Relaxed surfaces of Cs2HfI4Cl2 (I4/mmm)

Miller indices refer to the conventional cell with roughly a = 8.0 Å, c = 10.6 Å. A slab's termination, or an adsorbate's site, needn't be the most stable one. Unless it was free, the lattice is the bulk crystal's, which may come from another functional.

A (101) slab (4 Cl, 4 Cs, 2 Hf and 8 I atoms), relaxed in r2SCAN+rVV10 with the first 8 atoms held:
18
Lattice="7.8701 0 0 3.6493 6.9728 0 0 0 26.1119" pbc="T T F"
Cl 2.571 1.556 11.278
I 6.319 1.457 11.425
I 4.221 4.923 11.425
Cs 8.156 4.937 11.434
Cs 4.506 2.728 14.678
I 8.441 2.742 14.687
I 6.343 6.208 14.687
Cl 10.091 6.108 14.833
I 4.261 0.217 8.154
I 2.168 3.674 8.154
Cs 0.382 0.231 8.37
Cl 5.937 3.594 8.427
Hf 4.225 2.557 9.786
Hf 8.437 5.107 16.326
Cs 0.761 0.46 17.742
Cl 6.725 4.071 17.685
I 4.752 0.475 17.958
I 2.625 3.99 17.958

A (213) slab (10 Cl, 10 Cs, 5 Hf and 20 I atoms), relaxed in r2SCAN+rVV10 with the first 19 atoms held:
45
Lattice="7.8701 0 0 -3.6493 17.7302 0 0 0 30.3914" pbc="T T F"
Hf 4.792 8.227 12.644
Cs 0.857 5.416 13.282
I 4.792 5.433 13.278
I -0.955 14.284 13.293
Cl 2.792 14.323 13.466
Cl 3.143 8.619 14.374
I -0.98 8.659 14.547
Cs -2.792 17.526 14.558
I 1.143 17.51 14.561
Hf 1.143 14.716 15.196
I 6.915 3.043 15.845
I 1.143 11.922 15.83
Cs 5.078 11.906 15.834
Cl 2.792 3.082 16.017
Cl -0.507 15.109 16.926
I 1.143 6.269 17.113
Cs 5.078 6.285 17.109
I 3.241 15.148 17.098
Hf 1.143 3.475 17.747
I 6.532 1.242 7.964
Cl 2.475 1.37 8.55
I 0.574 4.507 9.403
Cs 4.554 4.286 9.59
Hf 0.563 1.707 9.984
I 2.766 7.764 10.689
I -3.079 16.649 10.679
Cs 0.898 16.991 10.736
Cl -1.341 7.814 11.007
Cl 6.681 2.081 11.657
I 4.792 11.02 11.984
I 2.496 2.195 12.121
Cs 0.912 10.846 12.125
Cs 5.023 0.856 18.267
I 3.439 9.507 18.27
I 1.143 0.682 18.408
Cl -0.746 9.62 18.734
Cl -0.594 3.888 19.385
I 3.169 3.937 19.702
Cs 1.388 12.441 19.655
I -2.505 12.783 19.712
Hf 5.372 9.994 20.407
Cs 1.381 7.415 20.802
I 5.361 7.195 20.988
Cl 3.46 10.332 21.841
I -0.597 10.459 22.427

A (112) slab (6 Cl, 6 Cs, 3 Hf and 12 I atoms), relaxed in r2SCAN+rVV10 with the first 11 atoms held:
27
Lattice="7.8701 0 0 0 11.5269 0 0 0 28.1313" pbc="T T F"
I 2.67 0 12.092
I 2.694 5.763 12.115
Cl 6.442 5.763 12.292
Cs 0.857 2.882 14.066
I 4.792 2.898 14.066
Hf 4.792 5.763 14.066
Cs 0.857 8.645 14.066
I 4.792 8.629 14.066
Cl 3.143 5.763 15.84
I 6.915 0 16.039
I 6.89 5.763 16.017
I 6.587 0 7.94
Cl 2.538 0 8.449
Hf 0.668 0 9.968
I 0.67 2.871 10.035
I 0.67 8.656 10.035
Cs 4.655 2.612 10.188
Cs 4.655 8.915 10.188
Cl 6.829 0 11.729
Cl 2.756 0 16.403
Cs 4.93 2.612 17.944
Cs 4.93 8.915 17.944
I 1.045 2.871 18.096
I 1.045 8.656 18.096
Hf 1.046 0 18.164
Cl 7.046 0 19.683
I 2.997 0 20.192

A (301) slab (8 Cl, 8 Cs, 4 Hf and 16 I atoms), relaxed in r2SCAN+rVV10 with the first 18 atoms held:
36
Lattice="8.1508 0 0 4.0754 16.5859 0 0 0 28.2086" pbc="T T F"
Cs 4.075 5.79 12.129
I 6.101 14.085 12.118
I 10.2 14.085 12.118
Cl 8.151 6.039 12.192
Hf 8.151 8.387 12.787
Cl 8.151 10.735 13.383
Cs 4.075 10.984 13.446
I 2.049 2.689 13.457
I 6.101 2.689 13.457
I 2.026 7.889 14.751
I 6.125 7.889 14.751
Cs 4.075 16.179 14.763
Cl 8.151 16.428 14.826
Hf 4.075 2.191 15.421
Cl 4.075 4.539 16.016
Cs 8.151 4.788 16.08
I 6.101 13.078 16.091
I 10.2 13.078 16.091
I 6.094 15.097 8.184
I 10.208 15.097 8.184
Cs 8.151 12.032 9.641
Cl 4.075 12.221 9.652
Hf 4.075 14.605 10.086
I 6.133 8.871 10.826
I 10.169 8.871 10.826
Cl 8.151 0.326 10.857
Cs 4.075 0.412 10.934
Cs 8.151 10.165 17.275
I 2.058 1.707 17.383
I 6.093 1.707 17.383
Cl 4.075 10.252 17.352
Hf 4.075 12.559 18.122
Cl 4.075 14.943 18.557
Cs 8.151 15.132 18.567
I 6.094 12.066 20.024
I 10.208 12.066 20.024

A (100) slab (6 Cl, 6 Cs, 3 Hf and 12 I atoms), relaxed in r2SCAN+rVV10 with the first 13 atoms held:
27
Lattice="8.1508 0 0 0 10.7183 0 0 0 28.5827" pbc="T T F"
I 2.026 0 12.242
I 6.125 0 12.242
I 2.049 5.359 12.265
I 6.101 5.359 12.265
Cs 0 2.68 14.291
Cl 4.075 2.937 14.291
Hf 4.075 5.359 14.291
Cl 4.075 7.782 14.291
Cs 0 8.039 14.291
I 2.026 0 16.341
I 6.125 0 16.341
I 2.049 5.359 16.317
I 6.101 5.359 16.317
I 2.017 0 8.179
I 6.134 0 8.179
Hf 0 0 10.141
Cl 0 2.422 10.322
Cl 0 8.296 10.322
Cs 4.075 2.554 10.361
Cs 4.075 8.165 10.361
Cs 4.075 2.554 18.221
Cs 4.075 8.165 18.221
Cl 0 2.422 18.261
Cl 0 8.296 18.261
Hf 0 0 18.441
I 2.017 0 20.404
I 6.134 0 20.404

A (111) slab (10 Cl, 10 Cs, 5 Hf and 20 I atoms), relaxed in r2SCAN+rVV10 with the first 23 atoms held:
45
Lattice="11.5269 0 0 5.7635 12.1696 0 0 0 31.5792" pbc="T T F"
I 5.763 5.354 13.237
I 11.527 5.338 13.266
I 8.662 11.431 13.252
Hf 11.527 11.431 13.252
I 14.392 11.431 13.252
Cl 5.763 1.395 14.399
Cs 8.645 7.706 14.521
Cs 14.409 7.706 14.521
Cl 11.527 1.847 14.642
I 2.865 3.981 15.79
I 8.662 3.981 15.79
Hf 11.527 3.981 15.79
I 5.763 10.058 15.804
I 11.527 10.074 15.775
Cl 11.527 6.115 16.937
Cs 2.882 0.256 17.059
Cs 8.645 0.256 17.059
Cl 5.763 6.567 17.18
I 5.763 2.608 18.342
I 11.527 2.624 18.313
Hf 5.763 8.701 18.328
I 8.629 8.701 18.328
I 14.425 8.701 18.328
I 5.561 7.915 8.109
Cl 5.895 4.387 9.712
Cs 14.186 9.861 9.789
I 14.351 6.289 10.602
Hf 5.728 6.633 10.585
I 5.818 0.523 10.668
I 8.534 6.891 10.708
Cl 5.365 8.709 11.824
Cs 8.449 3.094 12.04
Cs 3.117 2.891 12.14
Cl 11.6 9.247 12.193
Cs 8.41 5.071 19.439
Cl 5.69 10.884 19.386
Cs 3.078 4.868 19.539
Cl 11.925 11.422 19.755
I 2.993 1.071 20.872
I 5.709 7.439 20.911
Hf 5.799 1.329 20.994
I 8.703 1.673 20.977
Cs 14.631 10.271 21.791
Cl 5.632 3.575 21.868
I 5.965 0.046 23.47

A (310) slab (10 Cl, 10 Cs, 5 Hf and 20 I atoms), relaxed in r2SCAN+rVV10 with the first 23 atoms held:
45
Lattice="10.7183 0 0 -5.3591 12.8875 0 0 0 31.8153" pbc="T T F"
Cl 2.937 0 13.33
Hf 5.359 0 13.33
Cl 7.782 0 13.33
I 0 6.436 13.315
I 5.359 6.451 13.345
Cs 2.68 3.866 14.619
Cs 8.039 3.866 14.619
I 0 10.325 14.611
I 5.359 10.295 14.626
I 0 1.296 15.922
I 5.359 1.281 15.893
Cl -2.937 7.732 15.908
Cl 2.937 7.732 15.908
Hf 5.359 7.732 15.908
I 0 5.14 17.204
I 5.359 5.17 17.189
Cs -2.68 11.599 17.196
Cs 2.68 11.599 17.196
Hf 0 2.577 18.485
Cl 2.423 2.577 18.485
Cl 8.296 2.577 18.485
I 0 9.029 18.5
I 5.359 9.014 18.47
I 0.061 3.823 8.206
I -0.121 7.692 9.448
Cs 8.052 1.653 9.845
Hf 0.064 5.132 10.675
I 0.07 11.638 10.74
Cl 2.453 5.344 10.849
Cl 8.34 5.041 10.904
I 0.186 2.587 12.048
I 5.272 2.574 12.084
Cs 2.545 8.853 12.145
Cs -2.563 8.948 12.184
Cs 2.563 6.517 19.631
I 0.087 0.003 19.731
Cs -2.545 6.612 19.67
I -0.186 12.878 19.768
Cl 2.379 10.424 20.911
Cl -2.453 10.121 20.967
I -0.07 3.827 21.075
Hf -0.064 10.333 21.14
Cs 8.026 0.924 21.97
I 0.121 7.773 22.367
I -0.061 11.642 23.61

A (110) slab (6 Cl, 6 Cs, 3 Hf and 12 I atoms), relaxed in r2SCAN+rVV10 with the first 13 atoms held:
27
Lattice="7.8701 0 0 -0.5714 7.8493 0 0 0 33.6704" pbc="T T F"
I 3.649 3.925 13.937
I 0 0 13.97
Cs 3.935 0 13.953
Cs -0.286 3.925 13.953
Hf 0 0 16.835
Cl 1.65 1.774 16.835
I 5.772 1.951 16.835
I 1.527 5.898 16.835
Cl 5.649 6.075 16.835
I 0 0 19.7
Cs 3.935 0 19.717
Cs -0.286 3.925 19.717
I 3.649 3.925 19.733
I 3.649 3.925 8.179
Cs -0.286 3.925 8.775
I 5.501 1.741 10.997
I 1.798 6.108 10.997
Cl 1.783 2.369 11.138
Hf 3.649 3.925 11.058
Cl 5.516 5.48 11.138
Cl 1.783 2.369 22.532
Cl 5.516 5.48 22.532
Hf 3.649 3.925 22.613
I 5.501 1.741 22.673
I 1.798 6.108 22.673
Cs -0.286 3.925 24.895
I 3.649 3.925 25.491

A (310) slab (10 Cl, 10 Cs, 5 Hf and 20 I atoms), relaxed in r2SCAN+rVV10 with the first 13 atoms held:
45
Lattice="10.7183 0 0 -5.3591 12.8875 0 0 0 29.2675" pbc="T T F"
I 5.359 0.015 13.338
Cs -2.68 6.444 13.345
Cs 2.68 6.444 13.345
I 5.359 12.873 13.352
I 0 3.874 14.649
I 5.359 3.859 14.619
Cl -2.937 10.31 14.634
Cl 2.937 10.31 14.634
Hf 5.359 10.31 14.634
Cs 2.68 1.289 15.922
Cs 8.039 1.289 15.922
I 0 7.718 15.93
I 5.359 7.747 15.915
Cl 1.133 6.768 7.734
I 0.102 10.237 8.166
Cs 2.312 3.448 8.582
I 0.259 0.462 8.824
Cl -2.537 7.663 9.088
Hf -0.246 7.752 9.377
I 5.356 1.324 9.474
I 5.312 5.139 10.728
Cs 2.799 11.937 10.7
I -0.132 5.271 10.775
Cs -2.625 11.614 10.857
I 0.251 8.992 11.851
Hf 5.366 2.602 12.026
I 5.335 9.064 12.031
Cl 2.928 2.561 12.088
Cl 7.77 2.574 12.113
Hf -0.007 5.13 17.241
Cl 2.431 5.172 17.179
Cl 8.308 5.159 17.155
I 5.383 11.556 17.236
I -0.251 11.628 17.417
Cs 2.625 9.006 18.41
I 5.491 2.462 18.492
I 0.048 2.593 18.54
Cs -2.799 8.683 18.567
I 0.004 6.409 19.794
Hf 0.246 12.868 19.89
Cl 7.896 0.07 20.18
I 5.1 7.27 20.443
Cs 3.047 4.284 20.686
I -0.102 10.382 21.102
Cl 4.226 0.965 21.534

A (101) slab (6 Cl, 6 Cs, 3 Hf and 12 I atoms), relaxed in r2SCAN+rVV10 with the first 9 atoms held:
27
Lattice="7.8701 0 0 3.6493 6.9728 0 0 0 32.5998" pbc="T T F"
Cs 4.506 2.728 14.678
I 8.441 2.742 14.687
I 6.343 6.208 14.687
Cl 10.091 6.108 14.833
Hf 8.441 5.11 16.3
Cl 6.792 4.111 17.766
Cs 0.857 0.519 17.922
I 4.792 0.505 17.913
I 2.67 4.012 17.913
I 4.323 0.257 8.048
I 2.233 3.711 8.048
Cs 0.414 0.25 8.422
Cl 5.999 3.631 8.509
Hf 4.213 2.55 9.737
Cl 2.483 1.503 11.095
Cs 8.058 4.878 11.339
I 6.195 1.385 11.471
I 4.1 4.846 11.471
I 7.039 1.861 21.129
I 4.913 5.373 21.129
Cs 8.825 5.342 21.261
Cl 2.881 1.744 21.505
Hf 1.151 0.697 22.863
Cl 10.884 6.588 24.09
Cs 4.95 2.996 24.178
I 8.91 2.989 24.551
I 6.78 6.508 24.551
